Relaxed point defects in Sc6WO12 (R-3)

Each is one defect in a periodic cell, named by the atoms that it adds and removes. Nearby atoms may have rearranged, and its site needn't be the most stable one. Unless it was free, the lattice is the bulk crystal's, which may come from another functional.

F in place of one O atom (FO71Sc36W6, charge +1), loosely relaxed in HSE06:
114
Lattice="0 -10.6712 -2.9095 -9.2415 -5.3356 2.9095 -9.2415 0 -8.7285" pbc="T T T"
O -10.832 -10.488 -10.566
O -12.759 -11.801 -9.268
O -8.451 -7.117 -9.256
Sc -14.729 -11.35 -8.978
Sc -10.55 -6.992 -8.994
Sc -10.084 -3.312 -8.967
W -13.865 -8.002 -8.724
Sc -7.668 -8.934 -8.575
Sc -11.456 -10.454 -8.519
F -9.974 -8.975 -8.282
O -10.381 -12.226 -8.196
O -16.594 -10.873 -8.189
O -7.36 -10.898 -8.203
O -11.973 -2.862 -8.19
O -17.502 -14.743 -7.687
O -13.225 -9.495 -7.681
O -15.434 -7.831 -7.668
O -6.159 -7.742 -7.66
O -12.901 -6.713 -7.675
O -8.641 -1.5 -7.691
O -12.287 -13.553 -6.897
O -14.493 -11.893 -6.893
O -10.168 -6.677 -6.904
O -7.648 -5.52 -6.867
O -9.89 -3.895 -6.885
O -14.925 -14.618 -6.783
O -8.469 -12.418 -6.364
O -11.07 -10.407 -6.393
O -17.368 -9.138 -6.35
O -8.112 -9.106 -6.45
O -6.537 -2.501 -6.36
O -13.113 -4.402 -6.342
Sc -10.538 -12.371 -6.057
Sc -16.322 -10.945 -6.056
Sc -7.101 -10.936 -6.072
Sc -5.906 -4.414 -6.072
Sc -11.714 -2.956 -6.075
Sc -15.199 -4.406 -6.043
Sc -10.015 -8.618 -5.916
W -13.809 -13.308 -5.816
W -9.243 -5.346 -5.834
Sc -12.974 -9.954 -5.587
Sc -3.775 -9.99 -5.575
Sc -16.021 -7.758 -5.575
Sc -6.768 -7.74 -5.59
Sc -12.584 -6.267 -5.57
Sc -8.41 -2.008 -5.585
O -14.958 -9.562 -5.295
O -5.745 -9.555 -5.293
O -11.943 -8.175 -5.265
O -14.663 -6.264 -5.268
O -5.389 -6.268 -5.286
O -13.217 -14.784 -4.767
O -12.837 -12.031 -4.808
O -8.647 -6.868 -4.803
O -10.847 -5.17 -4.798
O -8.312 -4.09 -4.762
O -10.203 -11.932 -3.958
O -7.672 -10.838 -3.982
O -5.585 -3.949 -3.966
O -5.259 -1.198 -3.962
O -9.859 -9.16 -3.919
O -13.069 -9.74 -3.45
O -6.525 -7.81 -3.457
O -3.839 -9.732 -3.441
O -12.755 -6.453 -3.434
O -3.503 -6.446 -3.44
Sc -10.101 -14.01 -3.152
Sc -5.929 -9.733 -3.157
Sc -5.476 -6.011 -3.159
Sc -11.712 -8.259 -3.121
Sc -2.474 -8.251 -3.135
Sc -14.723 -6.045 -3.146
W -9.226 -10.687 -2.886
W -4.638 -2.67 -2.905
Sc -6.764 -13.099 -2.671
Sc -12.544 -11.597 -2.661
Sc -3.323 -11.607 -2.69
Sc -8.4 -7.35 -2.672
Sc -11.392 -5.072 -2.672
Sc -2.169 -5.034 -2.684
Sc -7.956 -3.61 -2.667
O -11.964 -13.522 -2.367
O -5.412 -11.604 -2.383
O -10.358 -6.869 -2.366
O -1.113 -6.851 -2.373
O -7.352 -5.536 -2.377
O -10.043 -3.576 -2.377
O -8.608 -12.151 -1.862
O -10.828 -10.469 -1.858
O -8.257 -9.403 -1.851
O -6.227 -2.482 -1.86
O -3.678 -1.377 -1.865
O -4.009 -4.137 -1.849
O -5.548 -9.285 -1.058
O -5.237 -6.55 -1.057
O -9.872 -14.519 -1.026
O -12.266 -8.208 -1.027
O -2.962 -8.208 -0.994
O -0.992 -1.264 -1.049
O -6.526 -13.153 -0.539
O -8.458 -7.085 -0.536
O -11.142 -5.134 -0.535
O -1.901 -5.128 -0.539
O -8.138 -3.796 -0.538
Sc -7.102 -5.603 -0.251
Sc -10.549 -7.059 -0.24
W -0.006 -0.005 -0.005
Sc -8.402 -12.678 0.241
Sc -7.947 -8.945 0.248
Sc -3.789 -4.66 0.246
O -10.022 -8.918 0.548
O -5.752 -4.233 0.544
O -7.669 -5.547 1.856

F in place of one O atom (FO71Sc36W6, atomic moments summing to 1 μB), relaxed in HSE06:
114
Lattice="0 -10.6712 -2.9095 -9.2415 -5.3356 2.9095 -9.2415 0 -8.7285" pbc="T T T"
O -10.845 -10.492 -10.575
O -12.758 -11.802 -9.255
O -8.469 -7.102 -9.274
Sc -14.724 -11.35 -8.958
Sc -10.55 -6.989 -9.006
Sc -10.088 -3.311 -8.961
Sc -7.671 -8.93 -8.585
Sc -11.442 -10.45 -8.522
F -9.975 -8.961 -8.304
O -10.376 -12.207 -8.201
O -16.588 -10.869 -8.183
O -7.379 -10.903 -8.189
O -11.979 -2.861 -8.186
O -17.538 -14.729 -7.698
O -13.212 -9.482 -7.686
O -15.438 -7.831 -7.673
O -6.245 -7.692 -7.69
O -12.903 -6.707 -7.679
O -8.648 -1.498 -7.692
O -12.166 -13.611 -6.858
O -14.471 -11.843 -6.874
O -10.155 -6.678 -6.917
O -7.65 -5.489 -6.864
O -9.902 -3.891 -6.873
O -14.996 -14.66 -6.79
O -8.473 -12.428 -6.352
O -11.043 -10.387 -6.416
O -8.12 -9.118 -6.446
O -6.548 -2.498 -6.354
O -17.373 -9.143 -6.344
O -13.114 -4.404 -6.331
Sc -7.121 -10.939 -6.07
Sc -5.896 -4.402 -6.072
Sc -10.603 -12.379 -6.03
Sc -16.292 -10.98 -6.034
Sc -15.195 -4.408 -6.009
Sc -11.718 -2.952 -6.027
Sc -10.014 -8.614 -5.92
W -13.815 -13.32 -5.823
W -9.245 -5.346 -5.835
Sc -12.965 -9.99 -5.595
Sc -3.782 -9.994 -5.595
Sc -16.023 -7.773 -5.566
Sc -6.765 -7.742 -5.628
Sc -12.592 -6.282 -5.573
Sc -8.416 -2.006 -5.566
O -14.95 -9.555 -5.288
O -5.748 -9.555 -5.302
O -11.938 -8.179 -5.265
O -14.665 -6.28 -5.274
O -5.386 -6.269 -5.302
O -12.706 -11.984 -4.853
O -13.251 -14.842 -4.788
O -8.635 -6.875 -4.815
O -10.845 -5.211 -4.801
O -8.33 -4.095 -4.745
O -7.66 -10.832 -3.973
O -5.584 -3.956 -3.964
O -5.276 -1.214 -3.958
O -10.161 -11.946 -3.942
O -9.853 -9.16 -3.915
O -6.52 -7.81 -3.461
O -3.508 -6.447 -3.453
O -13.069 -9.729 -3.447
O -3.844 -9.732 -3.449
O -12.766 -6.459 -3.44
Sc -5.929 -9.734 -3.162
Sc -2.481 -8.246 -3.15
Sc -5.477 -6.017 -3.171
Sc -10.102 -14.029 -3.148
Sc -11.714 -8.245 -3.127
Sc -14.729 -6.013 -3.14
W -9.221 -10.684 -2.883
W -4.644 -2.671 -2.903
Sc -6.759 -13.104 -2.656
Sc -12.545 -11.601 -2.714
Sc -3.323 -11.608 -2.684
Sc -8.401 -7.349 -2.68
Sc -11.421 -5.031 -2.7
Sc -2.181 -5.031 -2.696
Sc -7.966 -3.608 -2.655
O -11.972 -13.526 -2.382
O -5.409 -11.606 -2.377
O -10.357 -6.861 -2.373
O -1.118 -6.844 -2.39
O -7.35 -5.538 -2.375
O -10.024 -3.59 -2.349
O -10.826 -10.475 -1.865
O -3.687 -1.378 -1.864
O -8.588 -12.136 -1.847
O -8.251 -9.396 -1.844
O -4.008 -4.14 -1.849
O -6.223 -2.494 -1.847
O -5.539 -9.288 -1.06
O -5.241 -6.553 -1.063
O -0.998 -1.269 -1.055
O -9.892 -14.53 -1.04
O -12.266 -8.21 -1.025
O -2.969 -8.194 -1.009
O -6.521 -13.152 -0.528
O -8.46 -7.083 -0.536
O -11.152 -5.14 -0.542
O -1.904 -5.122 -0.546
O -8.132 -3.802 -0.519
Sc -10.551 -7.059 -0.253
Sc -7.094 -5.607 -0.247
W -4.62 -8.002 0.001
W -0.011 -0.007 -0.005
Sc -8.402 -12.664 0.242
Sc -7.952 -8.946 0.26
Sc -3.783 -4.651 0.258
O -10.025 -8.919 0.546
O -5.747 -4.234 0.548
O -7.673 -5.542 1.857

Mn in place of one Sc atom (MnO72Sc35W6, charge +4), loosely relaxed in r2SCAN:
114
Lattice="0 -10.6712 -2.9095 -9.2415 -5.3356 2.9095 -9.2415 0 -8.7285" pbc="T T T"
O -10.89 -10.492 -10.639
O -12.795 -11.829 -9.271
O -8.535 -7.05 -9.216
Sc -10.66 -7.102 -8.997
Sc -10.092 -3.353 -8.982
Sc -14.751 -11.347 -8.946
W -13.881 -8.013 -8.718
Sc -11.479 -10.381 -8.639
Sc -7.897 -8.902 -8.559
O -10.421 -12.182 -8.169
O -16.639 -10.869 -8.189
O -11.974 -2.877 -8.214
O -10.016 -8.984 -8.108
O -7.319 -10.771 -8.033
O -13.224 -9.534 -7.683
O -12.698 -6.783 -7.709
O -17.59 -14.717 -7.626
O -6.228 -7.853 -7.634
O -15.363 -7.762 -7.609
O -8.676 -1.465 -7.638
O -14.913 -14.581 -6.882
O -12.319 -13.613 -6.911
O -7.702 -5.549 -6.873
O -9.924 -4.033 -6.913
O -14.519 -11.821 -6.809
O -10.121 -7.17 -6.567
O -10.975 -10.326 -6.355
O -17.357 -9.071 -6.379
O -13.068 -4.462 -6.367
O -8.53 -12.377 -6.318
O -6.55 -2.398 -6.308
O -8.438 -9.079 -6.157
Sc -16.387 -10.894 -6.057
Mn -10.111 -8.812 -6.142
Sc -15.153 -4.39 -6.07
Sc -5.875 -4.327 -6.06
Sc -11.733 -2.942 -6.095
Sc -10.608 -12.463 -6.031
Sc -6.959 -11.153 -5.934
W -13.886 -13.368 -5.844
W -9.114 -5.216 -5.668
Sc -13.124 -10.081 -5.63
Sc -3.836 -10.04 -5.621
Sc -12.589 -6.325 -5.602
Sc -16.064 -7.666 -5.536
Sc -6.727 -7.656 -5.54
Sc -8.404 -1.812 -5.538
O -11.839 -8.324 -5.367
O -15.009 -9.507 -5.268
O -5.827 -9.53 -5.312
O -14.628 -6.251 -5.257
O -5.376 -6.217 -5.313
O -12.795 -12.062 -4.87
O -13.273 -14.858 -4.822
O -10.816 -5.292 -4.836
O -8.426 -6.642 -4.657
O -8.287 -3.919 -4.738
O -9.886 -9.145 -4.252
O -10.225 -11.923 -3.989
O -7.648 -10.892 -3.952
O -5.594 -3.902 -3.978
O -5.147 -1.149 -3.944
O -3.893 -9.75 -3.49
O -13.09 -9.728 -3.52
O -12.735 -6.558 -3.476
O -3.457 -6.441 -3.512
O -6.415 -7.741 -3.412
Sc -10.151 -14.07 -3.166
Sc -11.626 -8.348 -3.171
Sc -2.5 -8.297 -3.185
Sc -5.947 -9.694 -3.145
Sc -14.665 -5.962 -3.105
Sc -5.391 -5.927 -3.133
W -9.207 -10.72 -2.907
W -4.543 -2.688 -2.935
Sc -6.75 -13.059 -2.674
Sc -12.523 -11.599 -2.731
Sc -3.368 -11.62 -2.686
Sc -11.404 -5.148 -2.695
Sc -2.125 -5.074 -2.708
Sc -8.298 -7.237 -2.633
Sc -7.92 -3.546 -2.591
O -12.007 -13.555 -2.426
O -5.438 -11.559 -2.35
O -10.305 -6.917 -2.395
O -1.154 -6.908 -2.366
O -10.054 -3.62 -2.402
O -7.266 -5.449 -2.318
O -10.855 -10.321 -2
O -8.317 -9.313 -1.989
O -4.021 -4.187 -1.89
O -6.246 -2.359 -1.923
O -8.676 -12.081 -1.822
O -3.642 -1.427 -1.84
O -9.864 -14.516 -1.061
O -12.246 -8.215 -1.066
O -0.927 -1.284 -1.084
O -5.663 -9.245 -1.007
O -3.012 -8.325 -1.045
O -5.154 -6.499 -1.002
O -11.172 -5.181 -0.569
O -1.878 -5.161 -0.568
O -6.558 -13.143 -0.536
O -8.409 -7.046 -0.511
O -8.144 -3.747 -0.507
Sc -10.499 -7.085 -0.263
Sc -7.06 -5.555 -0.211
Sc -7.909 -8.925 0.231
Sc -3.756 -4.711 0.223
Sc -8.43 -12.693 0.284
O -9.987 -8.949 0.502
O -5.71 -4.168 0.524
O -7.623 -5.529 1.908
W -9.265 -5.345 2.873

Mn in place of one Sc atom (MnO72Sc35W6, charge +2, atomic moments summing to 1.9 μB), loosely relaxed in r2SCAN:
114
Lattice="0 -10.6712 -2.9095 -9.2415 -5.3356 2.9095 -9.2415 0 -8.7285" pbc="T T T"
O -10.888 -10.478 -10.619
O -8.388 -9.398 -10.473
O -12.794 -11.777 -9.244
O -8.527 -7.105 -9.201
Sc -14.767 -11.373 -8.945
Sc -10.64 -7.035 -8.909
Sc -10.064 -3.3 -8.935
Sc -11.468 -10.329 -8.596
Sc -8.043 -8.957 -8.4
O -16.644 -10.897 -8.169
O -11.949 -2.838 -8.178
O -10.405 -12.087 -8.138
O -7.327 -10.833 -8.087
O -10.149 -8.872 -7.895
O -6.259 -7.945 -7.652
O -12.799 -6.724 -7.716
O -8.596 -1.433 -7.681
O -13.22 -9.481 -7.622
O -15.416 -7.759 -7.65
O -10.144 -6.248 -7.025
O -14.846 -14.61 -6.94
O -12.318 -13.539 -6.888
O -14.506 -11.795 -6.752
O -7.576 -5.56 -6.831
O -9.752 -3.624 -6.745
O -17.358 -9.09 -6.362
O -13.03 -4.397 -6.367
O -6.509 -2.42 -6.363
O -8.537 -12.425 -6.334
O -11.108 -10.487 -6.21
O -8.398 -9.087 -6.204
Sc -15.114 -4.403 -6.107
Sc -5.954 -4.367 -6.053
Sc -10.577 -12.516 -6.01
Sc -6.995 -11.154 -5.995
Sc -16.423 -10.922 -6.025
Sc -11.67 -2.877 -6.048
Mn -10.147 -9.086 -5.947
W -13.905 -13.45 -5.816
W -9.222 -5.304 -5.8
Sc -13.256 -10.299 -5.688
Sc -3.832 -10.036 -5.584
Sc -16.01 -7.689 -5.57
Sc -6.796 -7.659 -5.575
Sc -12.493 -6.222 -5.636
Sc -8.458 -2.034 -5.602
O -11.389 -8.019 -5.451
O -5.834 -9.563 -5.316
O -15.024 -9.521 -5.288
O -14.58 -6.258 -5.318
O -5.361 -6.258 -5.318
O -13.276 -14.929 -4.83
O -12.884 -12.177 -4.767
O -10.811 -5.1 -4.753
O -8.144 -3.994 -4.784
O -8.575 -6.706 -4.711
O -9.888 -9.336 -4.117
O -5.497 -3.957 -4.002
O -5.167 -1.191 -3.974
O -10.235 -12.029 -3.922
O -7.652 -10.975 -3.942
O -13.029 -9.745 -3.634
O -3.911 -9.738 -3.458
O -6.471 -7.779 -3.458
O -12.712 -6.593 -3.525
O -3.46 -6.457 -3.482
Sc -2.483 -8.296 -3.152
Sc -5.403 -5.98 -3.174
Sc -10.128 -14.084 -3.145
Sc -5.983 -9.728 -3.147
Sc -11.617 -8.372 -3.141
Sc -14.689 -6.013 -3.144
W -9.211 -10.764 -2.877
W -4.559 -2.695 -2.926
Sc -6.783 -13.073 -2.693
Sc -12.513 -11.617 -2.723
Sc -3.361 -11.598 -2.662
Sc -8.32 -7.269 -2.66
Sc -11.391 -5.183 -2.684
Sc -2.119 -5.07 -2.684
Sc -7.943 -3.611 -2.691
O -12.006 -13.577 -2.39
O -5.44 -11.593 -2.353
O -10.309 -6.936 -2.385
O -10.04 -3.676 -2.383
O -1.149 -6.892 -2.341
O -7.27 -5.503 -2.349
O -8.274 -9.377 -1.955
O -6.25 -2.415 -1.958
O -10.842 -10.387 -1.925
O -4.006 -4.169 -1.865
O -8.646 -12.151 -1.801
O -3.662 -1.414 -1.831
O -12.223 -8.211 -1.058
O -5.186 -6.553 -1.061
O -0.937 -1.275 -1.059
O -9.857 -14.494 -1.035
O -5.646 -9.288 -0.992
O -3.012 -8.321 -1.012
O -1.874 -5.095 -0.566
O -6.555 -13.169 -0.528
O -8.413 -7.064 -0.528
O -11.178 -5.194 -0.543
O -8.134 -3.79 -0.53
Sc -10.497 -7.091 -0.239
Sc -7.058 -5.576 -0.238
W -9.237 -16 -0.007
W -4.635 -8.002 0.004
Sc -7.902 -8.945 0.233
Sc -3.726 -4.642 0.231
Sc -8.439 -12.729 0.314
O -9.974 -8.941 0.517
O -5.699 -4.181 0.5
O -7.632 -5.469 1.878

Mn in place of one Sc atom (MnO72Sc35W6, charge -2), loosely relaxed in r2SCAN:
114
Lattice="0 -10.6712 -2.9095 -9.2415 -5.3356 2.9095 -9.2415 0 -8.7285" pbc="T T T"
W -9.246 -10.677 -11.612
O -10.846 -10.496 -10.615
O -12.738 -11.828 -9.255
O -8.485 -7.048 -9.281
Sc -14.693 -11.346 -8.972
Sc -10.585 -7.134 -9.003
Sc -10.09 -3.387 -8.931
O -10.043 -9.002 -8.45
Sc -8.053 -8.914 -8.461
Sc -11.383 -10.446 -8.413
O -10.326 -12.263 -8.2
O -16.581 -10.87 -8.187
O -7.369 -10.822 -8.171
O -11.976 -2.885 -8.202
O -17.489 -14.719 -7.715
O -13.253 -9.461 -7.672
O -15.474 -7.807 -7.673
O -6.217 -7.817 -7.698
O -12.918 -6.737 -7.666
O -8.599 -1.474 -7.663
O -10.29 -6.628 -6.989
O -14.801 -14.634 -6.893
O -14.502 -11.89 -6.897
O -9.86 -3.891 -6.879
O -12.258 -13.547 -6.85
O -7.624 -5.666 -6.814
O -11.277 -10.626 -6.394
O -13.093 -4.418 -6.365
O -8.442 -12.403 -6.335
O -17.359 -9.153 -6.332
O -8.233 -8.94 -6.34
O -6.484 -2.449 -6.348
Sc -10.547 -12.414 -6.069
Sc -7.211 -10.795 -6.067
Sc -15.185 -4.398 -6.053
Sc -5.973 -4.404 -6.052
Sc -16.314 -10.967 -6.033
Sc -11.655 -3.008 -6.043
W -13.867 -13.327 -5.824
W -9.298 -5.493 -5.819
Sc -3.803 -10.018 -5.6
Sc -12.93 -9.916 -5.569
Mn -9.836 -7.929 -5.556
Sc -16.012 -7.737 -5.577
Sc -6.774 -7.671 -5.598
Sc -12.545 -6.269 -5.569
Sc -8.384 -2.069 -5.564
O -14.975 -9.556 -5.276
O -5.769 -9.511 -5.304
O -11.787 -8.145 -5.257
O -14.628 -6.276 -5.282
O -5.363 -6.238 -5.274
O -13.255 -14.858 -4.784
O -10.879 -5.073 -4.774
O -8.236 -4.065 -4.793
O -12.949 -12.068 -4.74
O -8.536 -6.829 -4.588
O -9.724 -9.181 -4.066
O -5.58 -3.929 -3.976
O -10.253 -11.94 -3.944
O -7.592 -10.931 -3.942
O -5.282 -1.163 -3.918
O -3.853 -9.751 -3.464
O -13.078 -9.702 -3.46
O -3.481 -6.454 -3.47
O -6.438 -7.79 -3.402
O -12.746 -6.486 -3.427
Sc -5.935 -9.739 -3.153
Sc -2.469 -8.281 -3.184
Sc -10.087 -13.994 -3.144
Sc -11.659 -8.276 -3.121
Sc -14.709 -5.962 -3.122
Sc -5.425 -5.968 -3.123
W -9.256 -10.62 -2.958
W -4.641 -2.647 -2.908
Sc -6.814 -13.024 -2.687
Sc -12.537 -11.58 -2.694
Sc -3.305 -11.623 -2.654
Sc -11.402 -5.069 -2.67
Sc -2.155 -5.059 -2.68
Sc -7.933 -3.619 -2.718
Sc -8.317 -7.327 -2.568
O -11.994 -13.535 -2.394
O -5.382 -11.602 -2.367
O -10.315 -6.883 -2.353
O -1.121 -6.883 -2.419
O -10.006 -3.622 -2.365
O -7.311 -5.518 -2.339
O -8.637 -12.136 -1.878
O -10.861 -10.36 -1.914
O -8.256 -9.384 -1.854
O -3.995 -4.175 -1.891
O -6.186 -2.541 -1.824
O -3.645 -1.393 -1.846
O -9.879 -14.55 -1.069
O -3.1 -8.171 -1.119
O -5.62 -9.286 -1.039
O -12.264 -8.166 -1.038
O -5.248 -6.482 -1.017
O -0.943 -1.314 -1.043
O -1.914 -5.163 -0.562
O -6.518 -13.133 -0.547
O -8.453 -7.06 -0.484
O -11.146 -5.143 -0.526
O -8.136 -3.788 -0.525
Sc -10.554 -7.07 -0.207
Sc -7.079 -5.568 -0.203
W -4.628 -8.003 -0.001
Sc -8.394 -12.657 0.219
Sc -3.792 -4.687 0.221
Sc -7.917 -8.946 0.26
O -10 -8.954 0.531
O -5.736 -4.179 0.54
O -7.635 -5.544 1.866

Mn in place of one Sc atom (MnO72Sc35W6, charge -1, atomic moments summing to 4.8 μB), loosely relaxed in r2SCAN:
114
Lattice="0 -10.6712 -2.9095 -9.2415 -5.3356 2.9095 -9.2415 0 -8.7285" pbc="T T T"
W -9.24 -10.665 -11.635
O -10.841 -10.483 -10.599
O -12.752 -11.809 -9.262
O -8.482 -7.063 -9.257
Sc -14.71 -11.343 -8.966
Sc -10.576 -7.088 -8.95
Sc -10.075 -3.329 -8.955
Sc -11.41 -10.407 -8.468
Sc -7.99 -8.936 -8.468
O -10.347 -12.207 -8.204
O -16.593 -10.871 -8.192
O -7.349 -10.858 -8.207
O -10.042 -8.948 -8.24
O -11.962 -2.861 -8.194
O -17.53 -14.718 -7.675
O -13.271 -9.48 -7.675
O -15.461 -7.779 -7.689
O -6.231 -7.825 -7.689
O -12.856 -6.732 -7.702
O -8.594 -1.469 -7.695
O -14.813 -14.622 -6.896
O -12.264 -13.545 -6.858
O -14.489 -11.862 -6.87
O -10.201 -6.515 -6.9
O -7.632 -5.556 -6.871
O -9.814 -3.774 -6.838
O -8.459 -12.406 -6.359
O -11.219 -10.561 -6.371
O -17.36 -9.13 -6.357
O -13.065 -4.414 -6.367
O -6.488 -2.455 -6.368
O -8.15 -9.122 -6.346
Sc -10.542 -12.416 -6.077
Sc -16.331 -10.946 -6.053
Sc -7.109 -10.909 -6.081
Sc -15.148 -4.405 -6.071
Sc -11.681 -2.945 -6.053
Mn -10.109 -8.785 -6.011
Sc -5.966 -4.398 -6.042
W -13.872 -13.341 -5.818
W -9.243 -5.355 -5.826
Sc -13.021 -10.003 -5.57
Sc -3.783 -10.004 -5.584
Sc -16.004 -7.734 -5.589
Sc -6.811 -7.727 -5.594
Sc -12.514 -6.288 -5.596
Sc -8.399 -2.036 -5.604
O -14.988 -9.546 -5.281
O -5.746 -9.539 -5.291
O -11.964 -8.213 -5.289
O -14.617 -6.272 -5.308
O -5.409 -6.27 -5.283
O -13.254 -14.841 -4.775
O -10.825 -5.104 -4.768
O -8.198 -4.025 -4.798
O -12.932 -12.077 -4.739
O -8.58 -6.732 -4.719
O -10.216 -11.945 -3.969
O -7.646 -10.895 -3.962
O -5.579 -3.956 -3.952
O -5.246 -1.191 -3.961
O -9.837 -9.153 -3.897
O -12.739 -6.456 -3.458
O -13.093 -9.731 -3.434
O -3.857 -9.739 -3.447
O -6.519 -7.815 -3.446
O -3.512 -6.467 -3.439
Sc -10.083 -13.998 -3.151
Sc -5.951 -9.744 -3.153
Sc -11.706 -8.26 -3.164
Sc -2.466 -8.276 -3.156
Sc -14.704 -5.984 -3.158
Sc -5.476 -6.013 -3.152
W -9.247 -10.663 -2.922
W -4.619 -2.664 -2.911
Sc -6.791 -13.067 -2.672
Sc -12.566 -11.597 -2.663
Sc -3.311 -11.605 -2.668
Sc -8.405 -7.355 -2.666
Sc -11.402 -5.057 -2.673
Sc -2.152 -5.069 -2.672
Sc -7.916 -3.607 -2.697
O -11.977 -13.531 -2.38
O -5.4 -11.606 -2.375
O -10.36 -6.862 -2.37
O -1.126 -6.884 -2.37
O -7.348 -5.536 -2.368
O -10.002 -3.611 -2.377
O -8.622 -12.158 -1.851
O -10.838 -10.491 -1.852
O -8.235 -9.407 -1.852
O -3.976 -4.141 -1.858
O -6.203 -2.485 -1.852
O -3.644 -1.382 -1.859
O -9.871 -14.524 -1.059
O -5.6 -9.284 -1.052
O -12.263 -8.198 -1.054
O -3.047 -8.22 -1.071
O -5.241 -6.517 -1.053
O -0.962 -1.285 -1.055
O -6.512 -13.147 -0.534
O -8.469 -7.071 -0.534
O -11.136 -5.133 -0.532
O -1.874 -5.133 -0.533
O -8.125 -3.797 -0.535
Sc -10.558 -7.067 -0.234
Sc -7.08 -5.603 -0.238
W -4.62 -8.008 -0.008
Sc -8.402 -12.673 0.239
Sc -7.925 -8.937 0.233
Sc -3.76 -4.668 0.229
O -10.01 -8.939 0.527
O -5.724 -4.204 0.526
O -7.644 -5.511 1.852

Mn in place of one Sc atom (MnO72Sc35W6, charge +1, atomic moments summing to 2.9 μB), relaxed in r2SCAN:
114
Lattice="0 -10.6712 -2.9095 -9.2415 -5.3356 2.9095 -9.2415 0 -8.7285" pbc="T T T"
O -10.86 -10.481 -10.59
O -12.775 -11.794 -9.247
O -8.523 -7.092 -9.21
Sc -14.747 -11.364 -8.951
Sc -10.633 -7.043 -8.911
Sc -10.057 -3.302 -8.937
W -18.471 -15.999 -8.726
Sc -11.45 -10.366 -8.549
Sc -8.019 -8.945 -8.401
O -10.376 -12.132 -8.168
O -16.636 -10.891 -8.186
O -7.335 -10.845 -8.157
O -11.948 -2.847 -8.183
O -10.13 -8.873 -7.927
O -13.247 -9.505 -7.659
O -6.249 -7.911 -7.658
O -15.427 -7.774 -7.665
O -12.819 -6.739 -7.729
O -8.597 -1.462 -7.691
O -17.611 -14.729 -7.575
O -14.807 -14.623 -6.922
O -12.281 -13.529 -6.869
O -10.232 -6.396 -6.914
O -7.628 -5.568 -6.862
O -14.522 -11.852 -6.826
O -9.78 -3.707 -6.785
O -8.491 -12.422 -6.354
O -17.35 -9.11 -6.365
O -13.016 -4.426 -6.368
O -6.498 -2.438 -6.364
O -11.082 -10.494 -6.263
O -8.304 -9.17 -6.254
Sc -15.092 -4.412 -6.086
Sc -10.546 -12.484 -6.039
Sc -7.058 -11.021 -6.047
Sc -16.373 -10.936 -6.043
Mn -10.137 -9 -5.978
Sc -5.976 -4.387 -6.038
Sc -11.671 -2.908 -6.049
W -13.891 -13.376 -5.83
W -9.232 -5.333 -5.802
Sc -13.089 -10.062 -5.588
Sc -3.808 -10.021 -5.594
Sc -15.998 -7.712 -5.576
Sc -6.811 -7.71 -5.573
Sc -12.457 -6.289 -5.631
Sc -8.428 -2.039 -5.609
O -11.781 -8.266 -5.412
O -14.999 -9.54 -5.282
O -5.787 -9.546 -5.305
O -14.572 -6.282 -5.321
O -5.4 -6.275 -5.299
O -13.25 -14.868 -4.805
O -12.908 -12.077 -4.779
O -8.168 -4.02 -4.789
O -8.582 -6.736 -4.716
O -10.807 -5.105 -4.738
O -9.878 -9.258 -4.115
O -10.219 -11.995 -3.955
O -7.648 -10.921 -3.955
O -5.553 -3.954 -3.966
O -5.205 -1.185 -3.968
O -13.09 -9.728 -3.495
O -3.876 -9.737 -3.455
O -12.707 -6.547 -3.505
O -3.48 -6.456 -3.47
O -6.494 -7.801 -3.446
Sc -10.104 -14.052 -3.15
Sc -5.95 -9.738 -3.154
Sc -11.647 -8.338 -3.158
Sc -2.471 -8.28 -3.154
Sc -14.679 -6.004 -3.156
Sc -5.433 -5.996 -3.16
W -9.22 -10.733 -2.9
W -4.59 -2.675 -2.918
Sc -6.77 -13.083 -2.679
Sc -12.555 -11.612 -2.699
Sc -3.329 -11.6 -2.667
Sc -8.35 -7.286 -2.653
Sc -11.397 -5.127 -2.675
Sc -2.135 -5.058 -2.684
Sc -7.907 -3.604 -2.691
O -11.986 -13.554 -2.389
O -5.415 -11.602 -2.36
O -10.33 -6.917 -2.376
O -1.14 -6.879 -2.353
O -10.01 -3.649 -2.381
O -7.299 -5.516 -2.348
O -10.85 -10.402 -1.929
O -8.305 -9.369 -1.926
O -3.988 -4.16 -1.865
O -6.222 -2.443 -1.894
O -8.64 -12.137 -1.83
O -3.647 -1.4 -1.845
O -12.248 -8.206 -1.055
O -5.207 -6.554 -1.066
O -9.85 -14.498 -1.034
O -5.641 -9.291 -1.025
O -3.009 -8.298 -1.028
O -0.953 -1.266 -1.049
O -6.544 -13.173 -0.529
O -8.436 -7.062 -0.519
O -11.152 -5.166 -0.538
O -1.861 -5.106 -0.544
O -8.122 -3.794 -0.523
Sc -10.529 -7.081 -0.235
Sc -7.061 -5.592 -0.229
W -4.632 -8.018 -0.004
Sc -7.915 -8.943 0.232
Sc -3.73 -4.653 0.229
Sc -8.428 -12.715 0.296
O -9.991 -8.934 0.526
O -5.697 -4.199 0.516
O -7.625 -5.481 1.887
